Relaxed structures from a DFT study of these cases:
- Sn on Ga's site with added H near the interface of amorphous HfO2 on amorphous InGaZnO4
- Sn on Ga's site near the interface of amorphous HfO2 on amorphous InGaZnO4

They can include metastable forms and reference structures, such as a clean host or a free molecule. Learned potentials proposed many of the starting structures, and made any amorphous part.

A periodic cell (Ga19Hf40In20O160SnZn20, charge +1), relaxed in HSE06:
260
Lattice="11 0 0 0 11 0 0 0 26.3517" pbc="T T T"
O 7.868 1.058 0.048
O 6.039 8.442 0.103
In 1.704 9.349 0.242
O 4.367 5.743 0.43
O 5.16 0.114 0.473
Ga 0.881 4.361 0.723
O 3.417 8.307 0.659
In 9.504 2.187 0.858
O 10.398 5.64 0.878
Zn 5.19 2.043 0.974
O 0.173 8.009 1.126
O 7.664 9.802 1.516
Zn 6.951 7.51 1.568
O 7.178 5.45 1.652
In 4.819 9.592 1.807
In 9.702 9.578 1.846
In 1.874 1.075 1.91
O 0.734 10.333 1.858
Zn 7.242 0.616 2.033
O 0.801 2.9 2.024
O 1.836 5.417 1.981
O 3.64 2.187 2.213
Ga 8.995 5.535 2.187
In 3.611 6.641 2.17
O 6.598 2.465 2.307
O 8.753 7.46 2.3
Ga 0.635 6.805 2.466
O 9.232 3.71 2.608
O 9.213 0.964 2.674
Zn 6.096 4.244 2.76
O 5.33 7.771 2.764
O 3.197 10.481 2.823
Zn 2.91 3.81 2.908
O 1.967 7.867 3.118
O 5.851 10.882 3.385
O 4.482 4.935 3.464
O 10.443 5.973 3.635
Ga 1.637 9.656 3.576
Zn 4.23 0.965 3.707
Zn 8.114 2.484 3.759
In 0.068 3.886 3.796
O 10.255 9.339 3.917
O 1.199 0.631 4.104
In 9.068 7.637 4.452
In 10.174 0.414 4.593
O 1.956 4.052 4.602
O 7.639 5.986 4.582
In 5.756 7.151 4.709
Ga 6.827 10.37 4.827
O 6.752 3.158 5.029
O 3.659 6.864 4.964
O 7.228 8.628 4.965
O 10.174 2.707 5.22
O 8.179 0.612 5.268
O 3.716 1.73 5.403
O 2.08 9.468 5.436
In 3.578 4.866 5.564
Ga 7.158 4.721 5.819
In 2.003 0.669 6.091
Zn 5.418 2.095 6.089
Ga 3.002 8.047 6.151
O 5.952 0.052 6.317
O 5.583 5.566 6.298
O 9.856 7.644 6.429
O 10.981 10.797 6.514
O 4.757 8.427 6.795
Zn 0.405 8.868 6.757
Ga 10.561 3.137 6.969
Ga 7.733 0.937 7.09
O 8.16 4.763 7.377
O 1.768 7.485 7.375
O 10.845 4.889 7.532
Ga 4.866 10.123 7.477
O 0.962 2.021 7.595
O 3.186 4.603 7.591
O 6.45 2.173 7.742
Sn 9.335 6.324 7.743
Zn 5.647 6.913 7.716
O 3.135 10.73 7.702
O 9.166 2.165 7.784
Zn 1.609 5.673 8.074
O 8.475 10.579 8.094
In 10.395 0.438 8.444
O 7.522 7.217 8.478
O 0.565 9.576 8.887
In 7.775 3.381 8.989
O 5.769 10.361 9.031
Zn 2.013 2.321 9.145
Ga 2.359 10.026 9.245
Ga 4.145 4.576 9.255
O 4.633 6.452 9.273
In 7.57 9.175 9.262
Zn 5.49 1.375 9.438
O 3.925 2.72 9.524
O 10.264 6.776 9.471
O 6.123 4.456 10.043
O 3.598 8.9 9.987
O 2.434 5.442 10.115
Ga 10.899 8.472 10.218
O 2.121 0.5 10.259
O 7.157 1.917 10.345
O 10.085 0.942 10.414
O 9.052 3.983 10.591
Ga 3.156 7.16 10.577
In 6.313 6.509 10.656
O 9.218 9.093 10.662
O 1.355 2.791 10.933
Ga 9.655 5.697 10.874
O 6.426 8.644 10.955
O 1.402 7.92 11.129
Ga 4.911 9.801 11.063
O 4.979 0.632 11.23
In 8.345 0.63 11.401
In 3.362 1.841 11.544
Zn 0.647 0.622 11.56
O 8.182 6.452 11.63
Ga 1.728 4.42 11.65
Zn 6.739 3.302 11.752
O 0.039 5.215 11.939
O 4.512 6.715 11.895
O 3.499 3.905 12.149
In 9.869 3.218 12.466
O 0.226 9.91 12.517
In 8.612 8.457 12.617
O 4.284 9.42 12.772
O 7.961 2.154 12.905
Ga 4.437 5.215 12.927
Ga 1.059 8.315 13.003
O 7.918 10.47 13.003
O 10.81 1.559 13.184
O 6.172 4.534 13.151
O 2.636 1.005 13.296
O 10.393 7.47 13.373
O 2.018 6.679 13.474
Zn 5.548 8.299 13.549
O 1.198 3.907 13.606
Zn 7.763 5.775 13.745
O 7.229 7.611 13.837
O 9.407 4.592 13.979
Zn 10.383 10.73 13.989
Zn 3.303 10.326 14.139
Hf 0.246 5.7 14.152
Hf 1.465 2.121 14.478
Hf 7.425 0.944 14.631
O 4.262 5.511 14.746
O 1.86 8.864 14.722
O 5.663 2.248 15.082
Hf 2.996 7.136 15.286
O 4.717 8.216 15.346
O 9.001 10.883 15.338
Hf 5.671 4.222 15.425
O 0.687 0.31 15.505
O 8.445 2.341 15.724
O 7.356 5.166 15.661
O 6.104 10.818 15.736
O 2.901 2.622 15.849
O 1.653 5.659 15.841
O 0.116 2.78 15.933
O 10.203 5.995 15.915
O 3.352 10.742 16.044
Hf 9.188 4.254 16.206
Hf 4.534 1.252 16.538
Hf 10.01 1.156 16.569
Hf 1.318 9.732 16.728
Hf 5.856 9.031 16.807
O 7.523 8.025 16.943
O 2.403 7.864 17.134
O 10.811 8.251 17.129
O 5.401 4.287 17.353
Hf 1.772 3.351 17.488
Hf 0.593 6.401 17.453
O 10.884 4.327 17.658
O 10.495 10.599 17.797
O 5.101 7.407 17.928
O 5.858 1.47 18.046
O 8.312 4.616 17.964
Hf 9.05 8.744 18.143
Hf 6.755 6.105 18.184
O 9.346 1.966 18.296
O 3.48 2.279 18.259
O 2.265 10.266 18.35
O 5.103 9.925 18.523
O 7.962 10.389 18.541
O 2.102 5.146 18.555
O 1.043 1.981 18.661
Hf 3.548 8.502 19.026
Hf 5.219 3.208 19.164
O 8.133 7.186 19.219
Hf 9.832 3.756 19.31
O 10.59 6.136 19.324
Hf 9.687 0.394 19.64
Hf 6.319 0.254 19.748
Hf 2.564 0.844 19.686
O 5.848 5.285 19.72
O 1.671 7.772 19.688
O 9.994 9.003 19.959
O 6.841 2.501 20.175
O 4.561 1.277 20.37
Hf 1.378 5.768 20.376
O 8.643 4.76 20.545
O 0.539 0.174 20.612
O 3.001 9.922 20.612
O 0.418 4.035 20.725
O 4.263 7.596 20.666
O 9.717 2.177 20.751
O 4.17 3.831 20.796
O 8.113 0.161 20.904
Hf 9.26 6.666 20.927
Hf 0.806 9.128 21.035
O 2.276 2.004 21.38
O 5.991 9.927 21.442
Hf 4.666 5.721 21.601
Hf 7.507 3.559 21.742
O 0.163 7.035 21.743
Hf 0.388 2.232 21.869
O 7.923 7.829 21.864
O 2.542 5.933 21.985
Hf 4.119 2.336 22.322
O 6.508 5.223 22.294
Hf 4.188 9.23 22.252
Hf 7.905 9.78 22.383
O 2.082 8.692 22.599
O 10.073 9.566 22.57
O 4.031 0.231 22.839
O 6.15 2.428 22.881
O 8.953 5.646 22.863
O 5.088 7.399 23.093
O 4.145 4.293 23.211
O 8.688 2.919 23.252
Hf 1.535 6.971 23.444
O 0.608 0.826 23.457
O 0.387 3.393 23.524
Hf 7.248 6.739 23.558
O 8.502 0.127 24.003
O 7.255 8.773 24.108
O 3.248 2.119 24.295
Hf 9.697 4.423 24.337
Hf 10.392 10.432 24.365
O 3.957 9.276 24.497
O 6.107 0.317 24.577
Hf 7.299 1.995 24.567
O 0.093 6.036 24.585
O 2.955 6.351 24.695
Hf 4.11 0.245 24.863
O 5.889 5.864 24.887
O 0.614 8.649 24.893
Hf 1.196 2.078 25.005
Hf 3.993 4.377 25.172
O 8.493 6.354 25.258
Hf 4.575 7.441 25.307
O 8.256 3.589 25.616
O 5.559 3.098 25.724
Hf 10.156 7.291 25.849
Hf 7.277 10.034 25.773
O 10.773 0.832 25.917
O 10.749 3.364 25.943
O 9.299 9.261 25.88
O 2.259 3.704 26.009
O 2.363 0.398 26.12
Zn 6.87 4.829 26.201

A periodic cell (Ga19Hf40In20O160SnZn20, net moment 1 μB), relaxed in HSE06:
260
Lattice="11 0 0 0 11 0 0 0 26.3517" pbc="T T T"
O 7.873 1.056 0.036
O 6.041 8.431 0.098
In 1.703 9.341 0.245
O 4.356 5.742 0.419
O 5.157 0.108 0.464
Ga 0.867 4.356 0.722
O 3.418 8.3 0.652
In 9.503 2.181 0.871
O 10.379 5.626 0.865
Zn 5.191 2.043 0.981
O 0.175 7.998 1.122
O 7.654 9.804 1.506
Zn 6.943 7.495 1.574
O 7.167 5.438 1.663
In 4.818 9.589 1.804
In 9.694 9.576 1.849
O 0.728 10.328 1.845
In 1.864 1.069 1.916
Zn 7.243 0.614 2.036
O 0.784 2.891 2.014
O 1.828 5.413 1.971
O 3.633 2.179 2.207
Ga 8.985 5.53 2.191
In 3.614 6.627 2.178
O 6.615 2.459 2.283
O 8.753 7.462 2.285
Ga 0.635 6.802 2.468
O 9.227 3.699 2.61
O 9.221 0.94 2.661
Zn 6.126 4.224 2.842
O 5.325 7.773 2.761
O 3.189 10.473 2.811
Zn 2.913 3.802 2.913
O 1.967 7.866 3.108
O 4.471 4.932 3.45
O 5.841 10.881 3.378
O 10.436 5.965 3.624
Ga 1.627 9.651 3.577
Zn 4.216 0.954 3.708
Zn 8.125 2.463 3.779
In 0.064 3.88 3.8
O 10.263 9.335 3.907
O 1.198 0.627 4.094
O 7.617 5.993 4.538
In 9.067 7.633 4.456
In 10.174 0.404 4.6
O 1.953 4.053 4.596
In 5.747 7.178 4.721
Ga 6.821 10.384 4.825
O 6.704 3.201 4.962
O 3.647 6.865 4.956
O 7.236 8.646 4.95
O 8.165 0.647 5.247
O 10.172 2.69 5.216
O 3.707 1.726 5.395
O 2.081 9.472 5.429
In 3.578 4.868 5.568
Ga 7.154 4.739 5.801
In 2 0.664 6.096
Zn 5.407 2.114 6.082
Ga 2.998 8.05 6.149
O 5.948 0.063 6.312
O 5.58 5.586 6.29
O 9.86 7.647 6.421
O 10.978 10.792 6.511
O 4.76 8.438 6.771
Zn 0.397 8.861 6.775
Ga 10.566 3.132 6.969
Ga 7.733 0.949 7.089
O 8.166 4.741 7.338
O 1.777 7.492 7.386
O 10.869 4.875 7.532
Ga 4.869 10.128 7.475
O 0.966 2.008 7.6
O 3.192 4.603 7.598
O 6.448 2.189 7.722
Zn 5.634 6.925 7.719
O 3.136 10.729 7.702
O 9.171 2.161 7.784
Sn 9.345 6.316 7.754
Zn 1.613 5.675 8.081
O 8.476 10.581 8.077
In 10.394 0.439 8.45
O 7.483 7.205 8.534
O 0.573 9.587 8.897
In 7.776 3.406 8.975
O 5.768 10.375 9.031
Zn 2.012 2.319 9.152
Ga 4.148 4.577 9.266
O 4.617 6.462 9.278
In 7.574 9.183 9.261
Ga 2.368 10.028 9.251
Zn 5.492 1.384 9.433
O 3.925 2.716 9.53
O 10.305 6.782 9.493
O 3.616 8.909 9.989
O 6.108 4.461 10.053
O 2.442 5.442 10.139
Ga 10.912 8.471 10.225
O 2.138 0.498 10.276
O 7.165 1.926 10.325
O 10.084 0.952 10.425
O 9.035 3.982 10.617
In 6.341 6.531 10.615
Ga 3.173 7.166 10.582
O 9.227 9.106 10.67
O 1.361 2.785 10.949
Ga 9.661 5.697 10.871
O 6.443 8.673 10.987
O 1.427 7.94 11.144
Ga 4.919 9.816 11.068
O 5.007 0.645 11.25
In 8.326 0.62 11.386
In 3.377 1.841 11.55
Zn 0.647 0.628 11.561
O 8.19 6.449 11.649
Zn 6.75 3.311 11.739
Ga 1.735 4.419 11.659
O 4.543 6.726 11.906
O 0.039 5.205 11.953
O 3.51 3.903 12.161
In 9.857 3.21 12.464
O 0.247 9.926 12.536
In 8.606 8.454 12.613
O 4.276 9.423 12.772
O 7.949 2.147 12.905
Ga 4.46 5.214 12.918
Ga 1.067 8.323 13.008
O 7.964 10.481 13.027
O 10.813 1.567 13.204
O 6.186 4.522 13.171
O 2.656 1.012 13.312
O 10.402 7.476 13.383
O 2.022 6.683 13.486
Zn 5.534 8.261 13.508
O 1.218 3.916 13.621
Zn 7.769 5.78 13.735
O 7.228 7.617 13.852
O 9.411 4.588 13.993
Zn 10.359 10.735 13.984
Hf 0.249 5.702 14.15
Zn 3.31 10.325 14.142
Hf 1.469 2.125 14.473
Hf 7.435 0.946 14.632
O 4.267 5.507 14.743
O 1.866 8.862 14.737
O 5.672 2.248 15.089
Hf 3 7.128 15.287
O 4.718 8.21 15.331
Hf 5.68 4.223 15.417
O 9.004 10.885 15.363
O 0.691 0.309 15.515
O 8.459 2.346 15.724
O 7.359 5.178 15.672
O 6.107 10.821 15.739
O 2.907 2.617 15.856
O 0.132 2.783 15.945
O 1.66 5.652 15.852
O 10.21 6.001 15.92
O 3.365 10.734 16.051
Hf 9.192 4.26 16.203
Hf 4.537 1.254 16.537
Hf 10.022 1.159 16.575
Hf 1.322 9.731 16.723
Hf 5.848 9.03 16.788
O 7.521 8.035 16.941
O 2.407 7.861 17.141
O 10.813 8.255 17.132
O 5.406 4.286 17.351
Hf 1.773 3.351 17.484
Hf 0.597 6.403 17.454
O 10.886 4.33 17.662
O 10.493 10.6 17.808
O 5.099 7.404 17.92
O 5.859 1.47 18.049
O 8.314 4.614 17.966
Hf 9.049 8.748 18.139
Hf 6.752 6.103 18.172
O 9.346 1.966 18.301
O 3.481 2.281 18.264
O 2.267 10.266 18.35
O 5.106 9.921 18.52
O 2.104 5.146 18.561
O 7.965 10.393 18.551
O 1.044 1.979 18.659
Hf 3.548 8.502 19.02
Hf 5.221 3.211 19.161
O 8.132 7.184 19.211
Hf 9.829 3.759 19.308
O 10.589 6.137 19.325
Hf 9.681 0.396 19.642
Hf 6.316 0.251 19.747
Hf 2.563 0.844 19.684
O 5.846 5.288 19.714
O 1.669 7.772 19.688
O 9.988 8.991 19.963
O 6.841 2.505 20.175
O 4.561 1.274 20.372
Hf 1.376 5.768 20.376
O 8.639 4.762 20.541
O 0.535 0.171 20.61
O 3 9.922 20.611
O 0.417 4.035 20.725
O 4.261 7.595 20.662
O 9.714 2.18 20.755
O 4.17 3.831 20.793
O 8.108 0.165 20.91
Hf 9.257 6.668 20.921
Hf 0.802 9.127 21.034
O 2.273 2.004 21.379
O 5.989 9.922 21.44
Hf 4.663 5.722 21.598
Hf 7.511 3.56 21.743
O 0.159 7.033 21.744
Hf 0.386 2.234 21.872
O 7.92 7.825 21.862
O 2.54 5.935 21.984
Hf 4.119 2.334 22.321
O 6.503 5.22 22.29
Hf 4.186 9.229 22.251
Hf 7.904 9.777 22.383
O 2.078 8.692 22.598
O 10.072 9.562 22.567
O 4.029 0.229 22.836
O 6.149 2.43 22.877
O 8.947 5.637 22.857
O 5.085 7.394 23.089
O 4.14 4.291 23.208
O 8.69 2.912 23.252
Hf 1.527 6.972 23.445
O 0.604 0.823 23.453
O 0.384 3.393 23.524
Hf 7.244 6.734 23.559
O 8.501 0.121 23.997
O 7.25 8.77 24.103
O 3.244 2.118 24.291
Hf 9.686 4.425 24.343
Hf 10.389 10.428 24.367
O 3.959 9.274 24.491
O 6.105 0.317 24.571
Hf 7.298 1.995 24.568
O 0.088 6.033 24.583
O 2.95 6.35 24.687
Hf 4.107 0.244 24.863
O 5.887 5.86 24.886
O 0.612 8.644 24.891
Hf 1.189 2.071 25.004
Hf 3.981 4.373 25.169
O 8.491 6.356 25.246
Hf 4.572 7.435 25.309
O 8.236 3.599 25.606
O 5.545 3.094 25.721
Hf 7.271 10.031 25.772
O 10.77 0.824 25.91
O 10.735 3.353 25.939
Hf 10.15 7.287 25.852
O 9.295 9.257 25.875
O 2.244 3.703 26.001
O 2.359 0.394 26.11
Zn 6.837 4.811 26.224

A periodic cell (Ga19HHf40In20O160SnZn20, charge +2), relaxed in r2SCAN:
261
Lattice="11 0 0 0 11 0 0 0 26.3517" pbc="T T T"
O 7.896 1.052 0.05
O 6.034 8.446 0.114
In 1.706 9.377 0.222
O 4.418 5.73 0.417
O 5.188 0.136 0.464
O 3.431 8.329 0.636
Ga 0.903 4.358 0.7
In 9.557 2.184 0.85
Zn 5.187 2.057 0.942
O 10.428 5.64 0.872
O 0.184 8.012 1.134
O 7.647 9.789 1.546
O 7.188 5.479 1.608
Zn 6.958 7.535 1.565
In 4.829 9.616 1.797
In 9.713 9.601 1.839
In 1.895 1.107 1.9
O 0.76 10.341 1.88
Zn 7.256 0.634 1.994
O 0.722 2.869 1.97
O 1.865 5.398 1.98
Ga 9.006 5.526 2.124
In 3.62 6.682 2.082
O 3.661 2.258 2.216
O 6.587 2.462 2.299
O 8.747 7.439 2.324
Ga 0.675 6.807 2.465
O 9.209 3.724 2.607
Zn 6.09 4.242 2.626
O 9.211 0.967 2.684
O 5.343 7.812 2.815
O 3.228 10.536 2.839
Zn 2.999 3.905 2.91
O 2.02 7.877 3.104
O 5.847 10.919 3.365
O 4.597 5.049 3.454
O 10.487 5.962 3.639
Ga 1.682 9.672 3.579
Zn 4.239 1.045 3.716
Zn 8.105 2.493 3.747
In 0.065 3.846 3.77
O 10.229 9.33 3.921
O 1.216 0.65 4.115
In 9.157 7.552 4.422
In 10.177 0.412 4.6
O 1.965 3.983 4.553
In 5.574 6.84 4.628
O 7.593 6.025 4.695
Ga 6.779 10.463 4.817
O 6.787 3.099 5.058
O 3.507 6.689 5.09
O 7.218 8.662 5.106
O 10.154 2.706 5.225
O 8.173 0.599 5.29
O 3.708 1.855 5.411
O 2.089 9.45 5.438
In 3.478 4.682 5.727
Ga 7.148 4.66 5.866
In 2.002 0.685 6.104
Zn 5.412 2.098 6.131
H 7.424 8.597 6.055
Ga 2.953 7.999 6.188
O 5.889 0.044 6.315
O 5.51 5.404 6.362
O 9.8 7.696 6.434
O 10.979 10.8 6.52
O 4.74 8.379 6.776
Zn 0.381 8.887 6.801
Ga 10.548 3.157 6.975
Ga 7.745 0.956 7.109
O 8.149 4.753 7.412
O 10.837 4.916 7.528
O 1.718 7.513 7.455
Ga 4.828 10.078 7.481
O 0.955 2.039 7.593
O 3.057 4.521 7.733
Zn 5.593 6.851 7.71
O 3.112 10.726 7.701
O 6.441 2.164 7.761
O 9.16 2.168 7.79
Sn 9.317 6.338 7.753
O 8.468 10.551 8.063
Zn 1.56 5.715 8.204
O 7.484 7.261 8.378
In 10.393 0.456 8.464
O 0.528 9.598 8.906
In 7.762 3.381 9.022
O 5.742 10.358 9.024
Zn 2.004 2.372 9.139
Ga 4.126 4.549 9.343
O 4.608 6.429 9.289
In 7.538 9.181 9.282
Ga 2.334 10.022 9.254
Zn 5.478 1.35 9.448
O 3.929 2.679 9.547
O 10.253 6.823 9.479
O 3.59 8.89 9.964
O 6.093 4.434 10.085
O 2.4 5.46 10.165
O 2.104 0.502 10.261
Ga 10.866 8.527 10.271
O 10.069 0.987 10.432
O 7.145 1.894 10.352
O 9.068 4.004 10.563
Ga 3.125 7.175 10.612
In 6.285 6.492 10.693
O 9.171 9.147 10.691
O 1.333 2.8 10.93
Ga 9.655 5.718 10.877
O 6.393 8.631 10.97
O 1.383 7.942 11.141
Ga 4.881 9.791 11.075
O 4.995 0.615 11.261
In 8.329 0.578 11.407
Zn 0.639 0.638 11.566
In 3.355 1.82 11.551
O 8.177 6.471 11.626
Ga 1.712 4.416 11.691
Zn 6.687 3.247 11.782
O 4.491 6.722 11.925
O 0.02 5.224 11.956
O 3.514 3.901 12.115
In 9.845 3.202 12.435
O 0.19 9.905 12.493
In 8.578 8.451 12.662
O 4.212 9.383 12.761
O 7.943 2.135 12.902
Ga 4.424 5.203 12.941
Ga 1.048 8.319 13.018
O 7.843 10.447 13.025
O 6.169 4.527 13.15
O 10.794 1.548 13.185
O 2.612 0.981 13.298
O 10.376 7.472 13.391
O 2.004 6.667 13.468
Zn 5.495 8.255 13.516
O 1.21 3.905 13.602
Zn 7.757 5.751 13.756
O 7.172 7.571 13.849
O 9.388 4.574 13.979
Zn 10.371 10.718 13.987
Hf 0.224 5.693 14.159
Zn 3.294 10.312 14.15
Hf 1.452 2.113 14.48
Hf 7.401 0.929 14.627
O 1.84 8.858 14.721
O 4.247 5.494 14.757
O 5.643 2.235 15.059
Hf 2.982 7.121 15.284
O 4.692 8.215 15.327
O 8.989 10.862 15.331
Hf 5.665 4.207 15.422
O 0.674 0.303 15.499
O 8.416 2.329 15.725
O 7.344 5.17 15.684
O 6.083 10.808 15.734
O 2.892 2.615 15.841
O 1.64 5.637 15.841
O 0.085 2.779 15.917
O 10.181 5.993 15.919
O 3.334 10.728 16.045
Hf 9.186 4.234 16.211
Hf 4.524 1.242 16.527
Hf 9.991 1.147 16.559
Hf 1.304 9.73 16.724
Hf 5.845 9.018 16.784
O 7.522 8.026 16.918
O 2.392 7.854 17.129
O 10.8 8.249 17.118
O 5.378 4.271 17.345
Hf 1.774 3.352 17.483
Hf 0.588 6.402 17.451
O 10.889 4.324 17.649
O 10.491 10.598 17.804
O 5.089 7.392 17.905
O 5.862 1.464 18.027
O 8.31 4.603 17.971
Hf 6.759 6.098 18.146
Hf 9.043 8.744 18.13
O 9.342 1.981 18.285
O 3.476 2.265 18.254
O 2.254 10.262 18.347
O 5.103 9.919 18.512
O 7.966 10.398 18.535
O 2.12 5.138 18.55
O 1.034 1.982 18.663
Hf 3.55 8.492 19.004
Hf 5.22 3.204 19.147
O 8.127 7.177 19.193
Hf 9.838 3.779 19.309
O 10.598 6.118 19.318
Hf 9.681 0.421 19.627
Hf 6.321 0.251 19.729
Hf 2.566 0.842 19.673
O 5.858 5.283 19.701
O 1.674 7.766 19.678
O 9.99 8.925 19.965
O 6.852 2.496 20.15
O 4.569 1.276 20.362
Hf 1.401 5.759 20.37
O 0.518 0.168 20.606
O 8.658 4.786 20.555
O 4.278 7.598 20.646
O 3.002 9.923 20.603
O 9.698 2.199 20.75
O 0.439 4.029 20.723
O 4.161 3.835 20.773
O 8.12 0.165 20.902
Hf 9.276 6.707 20.905
Hf 0.809 9.12 21.022
O 2.28 1.993 21.374
O 5.991 9.932 21.433
Hf 4.695 5.722 21.565
Hf 7.532 3.543 21.712
O 0.182 7.028 21.743
O 7.906 7.842 21.842
Hf 0.391 2.232 21.853
O 2.57 5.936 21.979
Hf 4.19 9.236 22.23
Hf 4.131 2.34 22.298
O 6.533 5.215 22.276
Hf 7.899 9.789 22.377
O 2.088 8.698 22.596
O 10.071 9.555 22.564
O 4.037 0.239 22.822
O 6.169 2.421 22.868
O 8.988 5.686 22.87
O 5.095 7.406 23.076
O 8.72 2.917 23.233
O 4.17 4.298 23.191
O 0.624 0.821 23.448
Hf 1.554 6.967 23.427
O 0.423 3.402 23.502
Hf 7.274 6.738 23.537
O 8.519 0.139 23.998
O 7.261 8.771 24.116
O 3.27 2.135 24.282
Hf 9.727 4.423 24.309
Hf 10.405 10.434 24.346
Hf 7.326 1.996 24.549
O 3.97 9.287 24.486
O 6.129 0.311 24.561
O 0.12 6.034 24.589
O 2.973 6.352 24.702
Hf 4.132 0.258 24.841
O 5.905 5.862 24.852
O 0.619 8.656 24.881
Hf 1.22 2.08 24.986
Hf 4.02 4.367 25.148
O 8.498 6.373 25.275
Hf 4.6 7.448 25.255
O 8.285 3.593 25.605
O 5.592 3.092 25.699
Hf 10.175 7.297 25.837
Hf 7.285 10.032 25.771
O 10.809 0.823 25.921
O 10.777 3.375 25.904
O 9.308 9.275 25.9
O 2.295 3.695 26.016
O 2.399 0.42 26.124
Zn 6.912 4.855 26.149
